Relaxed structures: Fm-3m LaH2(111) on P41212 TeO2(110)

4 cells of LaH2(111) on 1 of TeO2(110), with [1-21] along [1-10]; the film is strained by −2.4% and −4.9% in the plane and +1.7% along its normal. The learned potential PET-MAD placed the film on the substrate, for up to three pairs of terminations. DFT then relaxed up to 6 Å on each side of the interface, with the rest of the substrate held and the rest of the film rigid, and the same atoms of each slab alone.

The interface (32 H, 16 La, 48 O and 24 Te atoms), relaxed in r2SCAN+rVV10:
120
Lattice="6.7541 0 0 0 7.6001 0 0 0 48" pbc="T T F"
O 5.139 2.938 6.755
Te 3.637 2.231 7.451
Te 6.246 7.58 7.56
O 4.346 0.399 7.757
O 6.204 6.059 8.627
O 0.322 1.213 8.677
O 3.799 2.478 9.36
O 2.92 5.314 9.463
O 1.272 3.252 10.232
O 5.357 4.215 10.485
Te 3.271 3.938 10.611
Te 6.542 5.653 10.708
Te 0.089 1.886 10.751
Te 3.306 7.555 10.88
O 5.351 7.076 11.109
O 1.258 0.441 11.181
O 3.745 1.356 12.1
O 2.918 6.146 12.098
O 0.411 2.395 12.765
O 6.377 5.246 12.808
O 4.713 3.311 13.722
O 2.041 4.289 13.722
Te 0 3.8 13.975
Te 3.531 1.9 14.129
Te 3.223 5.7 14.129
Te 0 0 14.283
O 4.713 0.489 14.536
O 2.041 7.111 14.536
O 0.407 1.411 15.465
O 6.347 6.189 15.465
O 3.784 2.389 16.17
O 2.97 5.211 16.17
O 1.336 3.311 17.099
O 5.418 4.289 17.099
Te 3.377 3.8 17.352
Te 0.154 1.9 17.506
Te 6.6 5.7 17.506
Te 3.377 0 17.66
O 1.336 0.489 17.913
O 5.418 7.111 17.913
O 3.784 1.411 18.842
O 2.97 6.189 18.842
O 0.407 2.389 19.547
O 6.347 5.211 19.547
O 4.713 3.311 20.476
O 2.041 4.289 20.476
Te 0 3.8 20.729
Te 3.531 1.9 20.883
Te 3.223 5.7 20.883
Te 0 0 21.038
O 4.713 0.489 21.291
O 2.041 7.111 21.291
O 6.386 6.177 22.18
O 0.372 1.408 22.331
O 3.766 2.366 22.911
O 2.876 5.151 22.866
O 5.37 4.335 23.802
O 1.266 3.247 24.107
Te 3.388 3.819 24.105
Te 0.147 1.752 24.265
Te 6.601 5.656 24.374
Te 3.431 7.476 24.536
O 5.465 7.178 24.555
O 1.31 0.382 24.767
O 3.153 5.801 25.354
O 3.584 0.685 26.25
O 6.283 5.231 26.323
Te 5.324 3.67 27.008
O 0.136 2.553 27.106
Te 2.765 6.758 27.572
O 2.156 0.508 28.958
O 2.06 5.069 29.011
La 0.932 2.809 29.264
H 3.248 2.76 29.387
H 6.226 0.85 29.586
H 6.328 4.608 30.007
La 4.018 0.842 30.348
La 4.01 4.693 30.268
La 0.772 6.55 30.319
H 5.041 2.759 31.194
H 5.292 6.577 31.199
H 1.713 1.156 31.274
H 1.815 4.374 31.331
H 2.921 6.574 31.487
H 4.06 0.881 32.737
H 4.084 4.641 32.722
H 0.635 6.547 32.731
H 0.657 2.759 32.993
La 1.803 0.875 33.65
La 5.213 2.759 33.676
La 1.824 4.635 33.652
La 5.186 6.557 33.699
H 6.352 0.856 34.54
H 2.975 2.756 34.54
H 6.352 4.656 34.54
H 2.975 6.556 34.54
H 1.816 0.855 36.09
H 5.193 2.755 36.09
H 1.816 4.655 36.09
H 5.193 6.555 36.09
La 6.341 0.857 36.981
La 2.964 2.756 36.981
La 6.341 4.657 36.981
La 2.964 6.556 36.981
H 4.114 0.858 37.899
H 0.737 2.758 37.899
H 4.114 4.658 37.899
H 0.737 6.558 37.899
H 6.355 0.854 39.416
H 2.978 2.754 39.416
H 6.355 4.654 39.416
H 2.978 6.554 39.416
La 4.121 0.856 40.236
La 0.744 2.756 40.236
La 4.121 4.656 40.236
La 0.744 6.556 40.236
H 1.896 0.855 41.217
H 5.273 2.755 41.217
H 1.896 4.655 41.217
H 5.273 6.555 41.217

The slab of P41212 TeO2(110) alone (48 O and 24 Te atoms), relaxed in r2SCAN+rVV10:
72
Lattice="6.7541 0 0 0 7.6001 0 0 0 34.56" pbc="T T F"
O 5.139 2.938 6.675
Te 3.637 2.231 7.371
Te 6.246 7.58 7.48
O 4.346 0.399 7.677
O 6.204 6.059 8.547
O 0.322 1.213 8.597
O 3.799 2.478 9.279
O 2.92 5.314 9.383
O 1.272 3.252 10.152
O 5.357 4.215 10.405
Te 3.271 3.938 10.531
Te 6.542 5.653 10.628
Te 0.089 1.886 10.67
Te 3.306 7.555 10.8
O 5.351 7.076 11.029
O 1.258 0.441 11.101
O 3.745 1.356 12.02
O 2.918 6.146 12.018
O 0.411 2.395 12.685
O 6.377 5.246 12.728
O 4.713 3.311 13.642
O 2.041 4.289 13.642
Te 0 3.8 13.895
Te 3.531 1.9 14.049
Te 3.223 5.7 14.049
Te 0 0 14.203
O 4.713 0.489 14.456
O 2.041 7.111 14.456
O 0.407 1.411 15.385
O 6.347 6.189 15.385
O 3.784 2.389 16.09
O 2.97 5.211 16.09
O 1.336 3.311 17.019
O 5.418 4.289 17.019
Te 3.377 3.8 17.272
Te 0.154 1.9 17.426
Te 6.6 5.7 17.426
Te 3.377 0 17.58
O 1.336 0.489 17.833
O 5.418 7.111 17.833
O 3.784 1.411 18.762
O 2.97 6.189 18.762
O 0.407 2.389 19.467
O 6.347 5.211 19.467
O 4.713 3.311 20.396
O 2.041 4.289 20.396
Te 0 3.8 20.649
Te 3.531 1.9 20.803
Te 3.223 5.7 20.803
Te 0 0 20.957
O 4.713 0.489 21.21
O 2.041 7.111 21.21
O 6.335 6.126 22.07
O 0.389 1.353 22.22
O 3.001 5.187 22.833
O 3.835 2.382 22.862
O 1.346 3.308 23.743
Te 3.352 3.786 24.05
O 5.431 4.361 23.954
Te 6.579 5.846 24.143
Te 0.093 1.975 24.24
Te 3.336 0.215 24.357
O 5.361 7.259 24.363
O 1.256 0.609 24.793
O 3.79 1.49 25.55
O 2.999 6.2 25.563
O 0.189 2.857 26.259
O 6.482 5.755 26.261
O 4.441 4.278 27.18
Te 6.568 4.268 27.379
Te 3.382 5.813 27.385
O 1.851 4.873 27.819

The strained slab of Fm-3m LaH2(111) alone (32 H and 16 La atoms), relaxed in r2SCAN+rVV10:
48
Lattice="6.7541 0 0 0 7.6001 0 0 0 25.6" pbc="T T F"
H 6.269 0.814 6.901
H 2.892 2.714 6.901
H 6.269 4.614 6.901
H 2.892 6.514 6.901
La 4.044 0.815 7.881
La 0.667 2.715 7.881
La 4.044 4.615 7.881
La 0.667 6.515 7.881
H 1.811 0.813 8.702
H 5.188 2.713 8.702
H 1.811 4.613 8.702
H 5.188 6.513 8.702
H 4.05 0.817 10.218
H 0.673 2.717 10.218
H 4.05 4.617 10.218
H 0.673 6.517 10.218
La 1.824 0.815 11.138
La 5.201 2.715 11.138
La 1.824 4.615 11.138
La 5.201 6.515 11.138
H 6.349 0.815 12.022
H 2.972 2.715 12.022
H 6.349 4.615 12.022
H 2.972 6.515 12.022
H 1.812 0.813 13.572
H 5.189 2.713 13.572
H 1.812 4.613 13.572
H 5.189 6.513 13.572
La 6.338 0.815 14.463
La 2.961 2.715 14.463
La 6.338 4.615 14.463
La 2.961 6.515 14.463
H 4.111 0.816 15.382
H 0.734 2.716 15.382
H 4.111 4.616 15.382
H 0.734 6.516 15.382
H 6.351 0.812 16.898
H 2.974 2.712 16.898
H 6.351 4.612 16.898
H 2.974 6.512 16.898
La 4.117 0.814 17.718
La 0.74 2.714 17.718
La 4.117 4.614 17.718
La 0.74 6.514 17.718
H 1.893 0.813 18.7
H 5.27 2.713 18.7
H 1.893 4.613 18.7
H 5.27 6.513 18.7

The slab of P41212 TeO2(110) alone (48 O and 24 Te atoms), relaxed in r2SCAN+rVV10:
72
Lattice="6.7541 0 0 0 7.6001 0 0 0 34.56" pbc="T T F"
O 4.801 0.999 6.852
Te 0.072 0.448 7.316
Te 3.284 1.982 7.32
O 2.216 0.449 7.585
O 0.128 1.951 8.428
O 6.411 6.646 8.453
O 3.731 2.397 9.131
O 2.911 5.323 9.194
O 5.436 4.394 9.939
O 1.33 3.455 10.281
Te 3.365 4.003 10.357
Te 6.615 5.776 10.45
Te 0.114 2.041 10.555
Te 3.362 7.571 10.646
O 1.271 0.549 10.724
O 5.359 7.1 11.007
O 3.705 1.386 11.87
O 2.868 6.176 11.854
O 6.356 5.154 12.489
O 0.426 2.323 12.63
O 4.713 3.311 13.496
O 2.041 4.289 13.496
Te 0 3.8 13.749
Te 3.531 1.9 13.903
Te 3.223 5.7 13.903
Te 0 0 14.057
O 4.713 0.489 14.31
O 2.041 7.111 14.31
O 0.407 1.411 15.239
O 6.347 6.189 15.239
O 3.784 2.389 15.944
O 2.97 5.211 15.944
O 1.336 3.311 16.873
O 5.418 4.289 16.873
Te 3.377 3.8 17.126
Te 0.154 1.9 17.28
Te 6.6 5.7 17.28
Te 3.377 0 17.434
O 1.336 0.489 17.687
O 5.418 7.111 17.687
O 3.784 1.411 18.616
O 2.97 6.189 18.616
O 0.407 2.389 19.321
O 6.347 5.211 19.321
O 4.713 3.311 20.25
O 2.041 4.289 20.25
Te 0 3.8 20.503
Te 3.531 1.9 20.657
Te 3.223 5.7 20.657
Te 0 0 20.811
O 4.713 0.489 21.064
O 2.041 7.111 21.064
O 6.33 6.127 21.923
O 0.388 1.361 22.062
O 3.873 2.383 22.71
O 3.04 5.186 22.687
O 1.387 3.301 23.571
O 5.474 4.359 23.827
Te 3.387 3.782 23.901
Te 6.635 5.839 23.986
Te 0.144 1.969 24.095
Te 3.4 0.21 24.205
O 5.426 7.252 24.258
O 1.321 0.599 24.609
O 3.836 1.494 25.394
O 3.059 6.197 25.416
O 0.299 2.835 26.105
O 6.624 5.738 26.107
O 4.554 4.277 26.985
Te 6.681 4.251 27.222
Te 3.479 5.79 27.222
O 1.965 4.823 27.664
